Relaxed structures from a DFT study of Ge on As's site at the intrinsic stacking fault on (111) in GaAs (F-43m)

They can include metastable forms, forms that only their symmetry keeps from distorting, and reference structures, such as a clean host or a free molecule. Many lattices were held, and may come from another functional. Learned potentials proposed many of the starting structures, and made any amorphous part.

A periodic cell with the fault and a point defect at one site (95 As, 96 Ga and 1 Ge atoms, charge -1), relaxed in r2SCAN:
192
Lattice="12.0318 -6.9465 0 0 13.8931 0 0 0 26.2312" pbc="T T T"
As 6.013 -3.472 2.436
As 10.027 -3.475 2.438
As 0.001 -0.001 2.439
As 4.011 0 2.438
As 8.022 -0.001 2.441
As 2.006 3.472 2.438
As 6.02 3.475 2.437
As 10.028 3.473 2.438
As 0 6.942 2.437
As 4.011 6.946 2.441
As 8.022 6.947 2.438
As 2.005 10.419 2.438
Ga 8.018 -4.629 3.257
Ga 2.006 -1.158 3.263
Ga 6.015 -1.157 3.263
Ga 10.027 -1.16 3.263
Ga 0.001 2.315 3.263
Ga 4.015 2.317 3.257
Ga 8.023 2.316 3.263
Ga 2.006 5.787 3.263
Ga 6.018 5.789 3.263
Ga 10.027 5.788 3.263
Ga 0.001 9.257 3.257
Ga 4.01 9.262 3.263
As 8.017 -4.629 5.706
As 2.004 -1.157 5.714
As 6.015 -1.157 5.716
As 10.027 -1.161 5.717
As 0.001 2.313 5.714
As 4.016 2.318 5.706
As 8.024 2.316 5.716
As 2.006 5.786 5.717
As 6.019 5.789 5.716
As 10.029 5.789 5.714
As 0 9.256 5.706
As 4.009 9.263 5.716
Ga 10.02 -5.785 6.536
Ga 4.008 -2.314 6.542
Ga 8.019 -2.317 6.538
Ga 2.014 1.161 6.536
Ga 6.017 1.16 6.538
Ga 10.029 1.155 6.537
Ga 0.001 4.626 6.542
Ga 4.014 4.63 6.538
Ga 8.026 4.633 6.542
Ga 2.004 8.102 6.537
Ga 6.016 8.107 6.537
Ga 0.001 11.568 6.536
As 10.036 -5.794 8.974
As 4.005 -2.313 8.993
As 8.022 -2.318 8.988
As 1.998 1.152 8.974
As 6.014 1.158 8.988
As 10.028 1.159 8.988
As 0.001 4.624 8.993
As 4.01 4.629 8.988
As 8.027 4.634 8.993
As 2.004 8.105 8.988
As 6.018 8.104 8.988
As 0.001 11.586 8.974
Ga 6.012 -3.471 9.812
Ga 10.025 -3.487 9.819
Ga 4.002 0.008 9.819
Ga 8.022 0 9.809
Ga 2.009 3.46 9.819
Ga 6.021 3.476 9.812
Ga 10.04 3.477 9.819
Ga 0.001 6.941 9.812
Ga 4.012 6.946 9.809
Ga 8.032 6.955 9.819
Ga 1.994 10.423 9.819
Ga 0.001 -0.001 9.868
As 6.013 -3.472 12.279
As 10.013 -3.478 12.285
Ge 0.001 -0.001 12.276
As 4.015 0.013 12.285
As 8.022 0 12.274
As 2.019 3.469 12.285
As 6.019 3.475 12.279
As 10.037 3.463 12.284
As 0 6.942 12.279
As 4.011 6.946 12.274
As 8.017 6.96 12.284
As 1.995 10.409 12.285
Ga 4 -2.311 13.085
Ga 8.021 -2.312 13.092
Ga 1.958 1.13 13.082
Ga 6.019 1.155 13.092
Ga 10.023 1.155 13.092
Ga -0.001 4.618 13.085
Ga 4.01 4.634 13.092
Ga 8.031 4.636 13.085
Ga 2.008 8.102 13.092
Ga 6.012 8.101 13.092
Ga 10.074 8.075 13.081
Ga 0 11.632 13.081
As 10.019 -5.785 15.566
As 4.006 -2.313 15.563
As 8.022 -2.315 15.566
As 2.013 1.162 15.567
As 6.017 1.158 15.566
As 10.027 1.158 15.566
As 0 4.625 15.563
As 4.011 4.631 15.566
As 8.026 4.634 15.563
As 2.006 8.104 15.566
As 6.016 8.104 15.566
As 0 11.569 15.566
Ga 6.012 -3.47 16.378
Ga 10.026 -3.48 16.386
Ga 0.001 0 16.371
Ga 4.006 0.005 16.386
Ga 8.022 0 16.383
Ga 2.007 3.466 16.387
Ga 6.021 3.476 16.378
Ga 10.034 3.476 16.387
Ga 0.001 6.941 16.378
Ga 4.011 6.946 16.383
Ga 8.027 6.951 16.386
Ga 1.999 10.422 16.386
As 6.016 -3.474 18.84
As 10.027 -3.471 18.846
As 0 0 18.837
As 4.013 -0.002 18.846
As 8.021 0 18.843
As 2.005 3.476 18.846
As 6.016 3.473 18.84
As 10.024 3.472 18.846
As 0 6.947 18.84
As 4.01 6.946 18.843
As 8.019 6.944 18.846
As 2.008 10.419 18.846
Ga 8.022 -4.631 19.658
Ga 2.003 -1.156 19.658
Ga 6.017 -1.159 19.661
Ga 10.028 -1.157 19.661
Ga 0 2.312 19.659
Ga 4.011 2.315 19.659
Ga 8.02 2.315 19.661
Ga 2.005 5.79 19.661
Ga 6.015 5.788 19.661
Ga 10.029 5.79 19.658
Ga 0 9.263 19.658
Ga 4.013 9.262 19.661
As 8.021 -4.631 22.118
As 2.005 -1.158 22.118
As 6.017 -1.158 22.12
As 10.027 -1.157 22.12
As 0 2.315 22.118
As 4.011 2.316 22.119
As 8.02 2.315 22.12
As 2.005 5.79 22.12
As 6.015 5.788 22.12
As 10.026 5.789 22.118
As 0 9.262 22.119
As 4.011 9.262 22.12
Ga 10.027 -5.789 22.937
Ga 4.011 -2.315 22.936
Ga 8.022 -2.316 22.939
Ga 2.005 1.158 22.938
Ga 6.016 1.158 22.939
Ga 10.027 1.158 22.939
Ga 0 4.631 22.937
Ga 4.01 4.631 22.939
Ga 8.021 4.631 22.937
Ga 2.006 8.105 22.939
Ga 6.017 8.104 22.939
Ga 0 11.578 22.937
As 10.027 -5.789 25.394
As 4.01 -2.315 25.393
As 8.021 -2.316 25.396
As 2.006 1.158 25.395
As 6.016 1.157 25.396
As 10.027 1.157 25.396
As 0 4.629 25.393
As 4.011 4.631 25.396
As 8.023 4.632 25.393
As 2.006 8.104 25.396
As 6.016 8.104 25.396
As 0 11.577 25.395
Ga 6.014 -3.472 26.214
Ga 10.027 -3.474 26.216
Ga 0.001 0 26.216
Ga 4.011 0 26.216
Ga 8.022 0 26.217
Ga 2.006 3.473 26.216
Ga 6.019 3.474 26.214
Ga 10.027 3.473 26.216
Ga 0.001 6.944 26.214
Ga 4.011 6.946 26.217
Ga 8.022 6.946 26.216
Ga 2.006 10.42 26.216

A periodic cell with the fault and a point defect at one site (95 As, 96 Ga and 1 Ge atoms, charge -1), relaxed in r2SCAN:
192
Lattice="12.0318 -6.9465 0 0 13.8931 0 0 0 26.2312" pbc="T T T"
As 6.016 -3.473 2.437
As 10.027 -3.473 2.44
As 0 0 2.439
As 4.01 0 2.438
As 8.021 0.001 2.436
As 2.005 3.473 2.438
As 6.015 3.473 2.439
As 10.027 3.473 2.436
As 0 6.946 2.437
As 4.011 6.946 2.436
As 8.022 6.947 2.436
As 2.006 10.42 2.44
Ga 8.021 -4.63 3.258
Ga 2.006 -1.157 3.261
Ga 6.016 -1.158 3.259
Ga 10.026 -1.157 3.258
Ga 0.001 2.315 3.261
Ga 4.011 2.315 3.261
Ga 8.022 2.316 3.258
Ga 2.006 5.789 3.259
Ga 6.017 5.789 3.258
Ga 10.027 5.789 3.259
Ga 0 9.261 3.258
Ga 4.011 9.261 3.258
As 8.02 -4.63 5.712
As 2.006 -1.156 5.715
As 6.016 -1.157 5.714
As 10.025 -1.157 5.712
As 0.001 2.315 5.715
As 4.01 2.315 5.715
As 8.023 2.317 5.712
As 2.006 5.789 5.714
As 6.018 5.79 5.712
As 10.027 5.789 5.714
As 0 9.261 5.713
As 4.011 9.26 5.712
Ga 10.026 -5.787 6.535
Ga 8.021 -2.315 6.537
Ga 12.03 -2.314 6.534
Ga 2.006 1.158 6.544
Ga 6.018 1.16 6.534
Ga 10.027 1.158 6.537
Ga 4.014 4.632 6.534
Ga 8.022 4.631 6.537
Ga 2.006 8.104 6.537
Ga 6.016 8.105 6.536
Ga 0.001 11.576 6.535
Ga 4.011 11.576 6.534
As 10.025 -5.787 8.984
As 8.022 -2.316 8.989
As 12.03 -2.315 8.983
As 2.006 1.158 8.992
As 6.018 1.159 8.983
As 10.027 1.158 8.988
As 4.013 4.632 8.983
As 8.021 4.631 8.989
As 2.006 8.105 8.989
As 6.016 8.104 8.988
As 0.001 11.575 8.984
As 4.01 11.575 8.983
Ga 6.016 -3.473 9.816
Ga 10.028 -3.474 9.82
Ga 4.017 -0.003 9.815
Ga 8.021 0.001 9.817
Ga 2.006 3.48 9.815
Ga 6.015 3.473 9.819
Ga 10.027 3.474 9.817
Ga 0.001 6.946 9.816
Ga 4.011 6.946 9.817
Ga 8.022 6.947 9.816
Ga 12.027 6.944 9.814
Ga 2.006 10.421 9.82
As 6.015 -3.473 12.279
As 10.031 -3.477 12.283
As 0.008 0.004 12.265
As 4.003 0.004 12.265
As 8.019 0 12.28
As 2.005 3.464 12.265
As 6.01 3.469 12.283
As 10.027 3.474 12.279
As 0 6.945 12.279
As 4.01 6.945 12.28
As 8.023 6.946 12.279
As 2.005 10.426 12.283
Ga 4.013 -2.304 13.112
Ga 8.024 -2.318 13.105
Ga 6.005 1.148 13.113
Ga 10.026 1.157 13.105
Ga 0.011 4.627 13.112
Ga 3.998 4.627 13.112
Ga 8.016 4.628 13.105
Ga 12.028 4.643 13.112
Ga 2.005 8.108 13.105
Ga 6.016 8.104 13.104
Ga 10.036 8.095 13.112
Ga 2.005 1.157 13.162
As 4.024 -2.312 15.578
As 8.025 -2.317 15.572
As 6.02 1.144 15.578
Ge 2.007 1.158 15.57
As 10.027 1.158 15.57
As 0.011 4.64 15.578
As 4 4.641 15.578
As 8.018 4.629 15.571
As 12.019 4.635 15.578
As 2.006 8.108 15.572
As 6.017 8.105 15.57
As 10.024 8.091 15.578
Ga 10.037 -3.479 16.372
Ga 0.05 0.028 16.37
Ga 3.964 0.028 16.37
Ga 8.025 0.002 16.381
Ga 12.03 0.001 16.38
Ga 2.006 3.418 16.37
Ga 6.007 3.468 16.371
Ga 10.027 3.471 16.38
Ga 4.015 6.948 16.381
Ga 8.02 6.948 16.38
Ga 2.006 10.431 16.372
Ga 6.017 10.418 16.38
As 6.019 -3.472 18.842
As 10.032 -3.477 18.836
As 4.022 -0.007 18.841
As 8.021 -0.003 18.842
As 2.005 3.486 18.841
As 6.01 3.469 18.836
As 10.023 3.474 18.842
As 0.003 6.948 18.842
As 4.008 6.948 18.842
As 8.021 6.943 18.842
As 12.019 6.939 18.841
As 2.005 10.426 18.836
Ga 8.025 -4.632 19.652
Ga 6.013 -1.157 19.665
Ga 10.029 -1.16 19.652
Ga 2.005 -1.146 19.651
Ga 0.01 2.309 19.651
Ga 4 2.309 19.651
Ga 8.017 2.315 19.652
Ga 2.005 5.786 19.665
Ga 6.014 5.785 19.651
Ga 10.028 5.79 19.665
Ga 0.001 9.265 19.652
Ga 4.01 9.265 19.652
As 8.023 -4.632 22.115
As 2.005 -1.158 22.115
As 6.02 -1.16 22.125
As 10.028 -1.159 22.115
As 0 2.315 22.115
As 4.01 2.315 22.115
As 8.019 2.315 22.115
As 2.005 5.794 22.125
As 6.014 5.787 22.115
As 10.022 5.786 22.125
As 0 9.264 22.115
As 4.01 9.264 22.115
Ga 10.029 -5.789 22.934
Ga 4.01 -2.314 22.934
Ga 8.024 -2.317 22.937
Ga 2.005 1.157 22.933
Ga 6.014 1.158 22.934
Ga 10.027 1.158 22.93
Ga 0.001 4.63 22.934
Ga 4.01 4.629 22.934
Ga 8.018 4.629 22.937
Ga 2.005 8.108 22.937
Ga 6.016 8.105 22.93
Ga 0.001 11.579 22.934
As 10.027 -5.788 25.394
As 4.01 -2.316 25.394
As 8.024 -2.317 25.396
As 2.005 1.157 25.393
As 6.015 1.158 25.394
As 10.027 1.158 25.39
As 0 4.631 25.394
As 4.011 4.631 25.394
As 8.019 4.63 25.395
As 2.006 8.107 25.396
As 6.016 8.104 25.39
As 0.001 11.577 25.394
Ga 6.016 -3.473 26.211
Ga 10.028 -3.474 26.215
Ga 0 0 26.212
Ga 4.011 0 26.212
Ga 8.022 0 26.211
Ga 2.006 3.473 26.212
Ga 6.015 3.473 26.214
Ga 10.027 3.473 26.211
Ga 0 6.947 26.211
Ga 4.011 6.947 26.211
Ga 8.022 6.947 26.211
Ga 2.006 10.421 26.215

A periodic cell with the fault and a point defect at one site (95 As, 96 Ga and 1 Ge atoms, charge -1), relaxed in r2SCAN:
192
Lattice="12.0318 -6.9465 0 0 13.8931 0 0 0 26.2312" pbc="T T T"
As 6.013 -3.472 2.441
As 10.022 -3.471 2.433
As 0.001 0.001 2.439
As 4.008 0.001 2.44
As 8.018 0.001 2.441
As 2.005 3.47 2.44
As 6.021 3.476 2.432
As 10.028 3.474 2.441
As -0.001 6.944 2.441
As 4.01 6.944 2.441
As 8.023 6.948 2.441
As 2.005 10.415 2.432
Ga 8.02 -4.629 3.263
Ga 12.024 -4.627 3.263
Ga 6.012 -1.156 3.266
Ga 10.024 -1.158 3.262
Ga 4.019 2.32 3.262
Ga 8.022 2.318 3.262
Ga 2.005 5.784 3.266
Ga 6.018 5.788 3.262
Ga 10.03 5.791 3.266
Ga 0.002 9.26 3.262
Ga 4.009 9.26 3.262
Ga 2.005 12.727 3.262
As 8.022 -4.631 5.715
As 6.01 -1.155 5.719
As 10.026 -1.16 5.715
As 2.005 -1.15 5.703
As 0.007 2.31 5.703
As 4.003 2.311 5.703
As 8.02 2.316 5.715
As 2.005 5.782 5.719
As 6.016 5.787 5.715
As 10.032 5.792 5.718
As 0.001 9.262 5.715
As 4.009 9.262 5.715
Ga 10.035 -5.781 6.54
Ga 8.017 -2.313 6.534
Ga 12.029 -2.328 6.54
Ga 6.008 1.166 6.54
Ga 10.027 1.157 6.53
Ga 4.014 4.619 6.54
Ga 8.026 4.633 6.534
Ga 2.005 8.099 6.534
Ga 6.016 8.104 6.53
Ga 0.012 11.58 6.539
Ga 3.999 11.58 6.54
Ga 2.005 1.157 6.59
As 4.022 -2.313 8.992
As 8.023 -2.317 8.988
As 6.02 1.146 8.993
Ge 2.006 1.158 8.986
As 10.027 1.157 8.984
As 0.008 4.639 8.992
As 4.003 4.639 8.992
As 8.02 4.63 8.988
As 12.021 4.633 8.992
As 2.006 8.106 8.988
As 6.016 8.104 8.984
As 10.024 8.093 8.992
Ga 10.036 -3.478 9.794
Ga 0.048 0.027 9.784
Ga 3.964 0.027 9.784
Ga 8.024 0.003 9.798
Ga 12.029 0 9.798
Ga 2.006 3.419 9.784
Ga 6.008 3.468 9.794
Ga 10.029 3.47 9.798
Ga 4.015 6.947 9.798
Ga 8.02 6.95 9.798
Ga 2.006 10.429 9.794
Ga 6.015 10.416 9.798
As 6.016 -3.474 12.274
As 10.031 -3.476 12.271
As 4.018 -0.004 12.271
As 8.022 -0.001 12.273
As 2.006 3.481 12.271
As 6.011 3.47 12.271
As 10.026 3.473 12.272
As 0 6.946 12.274
As 4.011 6.947 12.273
As 8.021 6.946 12.272
As 12.024 6.942 12.271
As 2.006 10.425 12.271
Ga 4.012 -2.308 13.098
Ga 8.025 -2.319 13.092
Ga 2.005 1.157 13.082
Ga 6.01 1.153 13.098
Ga 10.026 1.157 13.095
Ga 0.007 4.628 13.099
Ga 4.004 4.628 13.098
Ga 8.017 4.628 13.091
Ga 12.03 4.637 13.098
Ga 2.005 8.109 13.092
Ga 6.016 8.104 13.095
Ga 10.032 8.099 13.098
As 10.026 -5.787 15.571
As 4.011 -2.317 15.571
As 8.022 -2.315 15.566
As 2.006 1.158 15.561
As 6.018 1.16 15.571
As 10.027 1.158 15.568
As -0.001 4.632 15.571
As 4.013 4.632 15.571
As 8.023 4.632 15.566
As 2.006 8.104 15.566
As 6.017 8.105 15.568
As 0.001 11.576 15.57
Ga 6.017 -3.473 16.387
Ga 10.026 -3.472 16.39
Ga 0.003 0.002 16.384
Ga 4.009 0.002 16.385
Ga 8.022 0.001 16.388
Ga 2.007 3.471 16.385
Ga 6.019 3.475 16.389
Ga 10.028 3.474 16.388
Ga 0.001 6.947 16.387
Ga 4.012 6.947 16.388
Ga 8.023 6.947 16.388
Ga 2.007 10.419 16.39
As 6.017 -3.473 18.845
As 10.026 -3.472 18.848
As 0.001 0.001 18.843
As 4.011 0.001 18.843
As 8.022 0.001 18.846
As 2.006 3.474 18.843
As 6.017 3.474 18.846
As 10.027 3.474 18.846
As 0 6.948 18.846
As 4.011 6.947 18.846
As 8.021 6.947 18.846
As 2.006 10.419 18.847
Ga 8.021 -4.63 19.665
Ga 2.006 -1.156 19.663
Ga 6.015 -1.157 19.662
Ga 10.027 -1.157 19.665
Ga 0.001 2.316 19.663
Ga 4.011 2.316 19.663
Ga 8.022 2.316 19.665
Ga 2.006 5.789 19.662
Ga 6.017 5.79 19.665
Ga 10.028 5.79 19.663
Ga 0 9.263 19.665
Ga 4.012 9.263 19.665
As 8.02 -4.63 22.122
As 2.005 -1.157 22.12
As 6.015 -1.156 22.119
As 10.026 -1.157 22.122
As 0 2.316 22.12
As 4.011 2.316 22.12
As 8.022 2.317 22.122
As 2.005 5.788 22.119
As 6.016 5.79 22.122
As 10.028 5.791 22.119
As 0 9.262 22.122
As 4.011 9.262 22.122
Ga 10.027 -5.787 22.941
Ga 4.011 -2.315 22.941
Ga 8.019 -2.313 22.94
Ga 2.006 1.159 22.942
Ga 6.016 1.159 22.941
Ga 10.027 1.159 22.944
Ga 0 4.632 22.942
Ga 4.011 4.632 22.941
Ga 8.023 4.633 22.94
Ga 2.005 8.103 22.94
Ga 6.016 8.105 22.944
Ga 0.001 11.579 22.941
As 10.026 -5.788 25.395
As 4.009 -2.315 25.396
As 8.018 -2.313 25.394
As 2.005 1.158 25.396
As 6.015 1.159 25.396
As 10.026 1.158 25.399
As -0.001 4.631 25.396
As 4.011 4.631 25.396
As 8.024 4.633 25.394
As 2.005 8.101 25.394
As 6.015 8.105 25.399
As 0 11.578 25.395
Ga 6.014 -3.472 26.219
Ga 10.023 -3.471 26.214
Ga 0 0 26.22
Ga 4.011 0.001 26.221
Ga 8.02 0.001 26.22
Ga 2.005 3.474 26.221
Ga 6.02 3.476 26.213
Ga 10.028 3.474 26.22
Ga 0 6.945 26.219
Ga 4.01 6.945 26.22
Ga 8.022 6.948 26.22
Ga 2.005 10.416 26.214

A periodic cell with the fault and a point defect at one site (95 As, 96 Ga and 1 Ge atoms, charge -1), relaxed in r2SCAN:
192
Lattice="12.0318 -6.9465 0 0 13.8931 0 0 0 26.2312" pbc="T T T"
Ga 0 0 0.042
As 6.018 -3.474 2.439
As 10.035 -3.465 2.446
Ge 0.001 0 2.439
As 4.014 -0.011 2.446
As 8.021 0 2.437
As 1.997 3.482 2.446
As 6.014 3.473 2.439
As 10.015 3.477 2.446
As 0 6.949 2.439
As 4.01 6.947 2.437
As 8.018 6.936 2.446
As 2.016 10.423 2.446
Ga 8.03 -4.635 3.24
Ga 6.018 -1.155 3.246
Ga 10.024 -1.157 3.245
Ga 1.958 -1.129 3.233
Ga 0.001 2.261 3.233
Ga 4.003 2.312 3.24
Ga 8.022 2.313 3.245
Ga 2.008 5.79 3.245
Ga 6.014 5.792 3.245
Ga 10.074 5.817 3.232
Ga 0 9.272 3.24
Ga 4.01 9.26 3.245
As 8.025 -4.633 5.705
As 2.017 -1.164 5.706
As 6.016 -1.16 5.709
As 10.029 -1.156 5.708
As 0 2.33 5.706
As 4.006 2.313 5.705
As 8.019 2.318 5.708
As 2.003 5.791 5.708
As 6.016 5.787 5.708
As 10.015 5.783 5.706
As 0 9.269 5.705
As 4.012 9.264 5.708
Ga 10.037 -5.794 6.517
Ga 4.008 -2.313 6.532
Ga 8.023 -2.317 6.519
Ga 1.995 1.152 6.517
Ga 6.014 1.158 6.519
Ga 10.028 1.161 6.519
Ga 0 4.629 6.531
Ga 4.009 4.63 6.519
Ga 8.024 4.634 6.531
Ga 2.004 8.108 6.519
Ga 6.018 8.105 6.519
Ga 0 11.591 6.517
As 10.026 -5.788 8.98
As 4.015 -2.317 8.99
As 8.022 -2.315 8.981
As 2.005 1.159 8.98
As 6.014 1.158 8.981
As 10.026 1.16 8.98
As 0 4.637 8.99
As 4.009 4.631 8.98
As 8.017 4.63 8.99
As 2.005 8.107 8.98
As 6.017 8.105 8.981
As 0 11.579 8.98
Ga 6.019 -3.474 9.807
Ga 10.027 -3.473 9.805
Ga 0 0.001 9.804
Ga 4.009 0.001 9.805
Ga 8.021 0.001 9.802
Ga 2.005 3.473 9.805
Ga 6.013 3.473 9.807
Ga 10.027 3.476 9.805
Ga 4.011 6.948 9.802
Ga 8.023 6.948 9.805
Ga 0 6.951 9.807
Ga 2.005 10.422 9.805
As 6.017 -3.473 12.278
As 10.025 -3.472 12.276
As 0 0.002 12.276
As 4.01 0.002 12.276
As 8.021 0.002 12.274
As 2.005 3.475 12.276
As 6.014 3.474 12.278
As 10.026 3.474 12.276
As 0 6.95 12.278
As 4.01 6.948 12.274
As 8.021 6.949 12.276
As 2.004 10.421 12.276
Ga 10.026 -5.788 13.103
Ga 4.01 -2.314 13.101
Ga 8.021 -2.314 13.103
Ga 2.004 1.159 13.103
Ga 6.015 1.158 13.103
Ga 10.025 1.159 13.103
Ga -0.001 4.632 13.1
Ga 4.009 4.633 13.103
Ga 8.02 4.632 13.101
Ga 2.005 8.106 13.103
Ga 6.015 8.105 13.103
Ga -0.001 11.579 13.103
As 10.027 -5.787 15.571
As 4.01 -2.313 15.568
As 8.021 -2.313 15.571
As 2.005 1.16 15.571
As 6.017 1.16 15.571
As 10.027 1.159 15.571
As 0 4.632 15.568
As 4.011 4.634 15.571
As 8.023 4.634 15.568
As 2.006 8.106 15.571
As 6.016 8.106 15.571
As 0 11.58 15.571
Ga 6.015 -3.47 16.392
Ga 10.027 -3.471 16.394
Ga 0.001 0.002 16.397
Ga 4.012 0.002 16.394
Ga 8.022 0.002 16.396
Ga 2.006 3.476 16.394
Ga 6.018 3.476 16.392
Ga 10.027 3.475 16.394
Ga 0.001 6.947 16.391
Ga 4.011 6.949 16.396
Ga 8.022 6.949 16.394
Ga 2.006 10.422 16.394
As 6.013 -3.47 18.845
As 10.026 -3.473 18.846
As 0 0.001 18.85
As 4.01 0.001 18.847
As 8.021 0.001 18.849
As 2.005 3.474 18.846
As 6.019 3.476 18.844
As 10.027 3.474 18.847
As 0 6.944 18.844
As 4.011 6.948 18.849
As 8.021 6.948 18.847
As 2.005 10.421 18.847
Ga 8.018 -4.628 19.665
Ga 2.006 -1.157 19.672
Ga 6.015 -1.156 19.67
Ga 10.027 -1.158 19.67
Ga 0 2.317 19.672
Ga 4.014 2.319 19.665
Ga 8.022 2.317 19.67
Ga 2.006 5.788 19.67
Ga 6.017 5.791 19.67
Ga 10.026 5.789 19.672
Ga 0 9.259 19.664
Ga 4.009 9.264 19.67
As 8.016 -4.628 22.114
As 2.003 -1.156 22.123
As 6.014 -1.156 22.123
As 10.027 -1.16 22.123
As 0 2.313 22.123
As 4.015 2.318 22.114
As 8.023 2.317 22.123
As 2.005 5.787 22.123
As 6.018 5.79 22.123
As 10.028 5.79 22.123
As 0 9.257 22.114
As 4.008 9.264 22.123
Ga 10.019 -5.784 22.946
Ga 4.007 -2.313 22.949
Ga 8.019 -2.315 22.945
Ga 2.013 1.163 22.946
Ga 6.017 1.161 22.945
Ga 10.028 1.156 22.945
Ga 0 4.627 22.949
Ga 4.013 4.631 22.945
Ga 8.025 4.633 22.949
Ga 2.004 8.103 22.945
Ga 6.015 8.107 22.945
Ga 0 11.569 22.946
As 10.034 -5.793 25.386
As 4.004 -2.311 25.401
As 8.021 -2.317 25.397
As 1.998 1.153 25.386
As 6.015 1.159 25.397
As 10.027 1.159 25.397
As 0 4.624 25.401
As 4.01 4.63 25.397
As 8.028 4.635 25.401
As 2.004 8.106 25.397
As 6.017 8.105 25.397
As 0 11.587 25.386
Ga 6.011 -3.47 26.215
Ga 10.023 -3.485 26.223
Ga 4.002 0.009 26.223
Ga 8.021 0 26.213
Ga 2.009 3.462 26.223
Ga 6.021 3.477 26.215
Ga 10.039 3.477 26.223
Ga 0 6.941 26.214
Ga 4.01 6.947 26.213
Ga 8.03 6.956 26.223
Ga 1.994 10.423 26.223
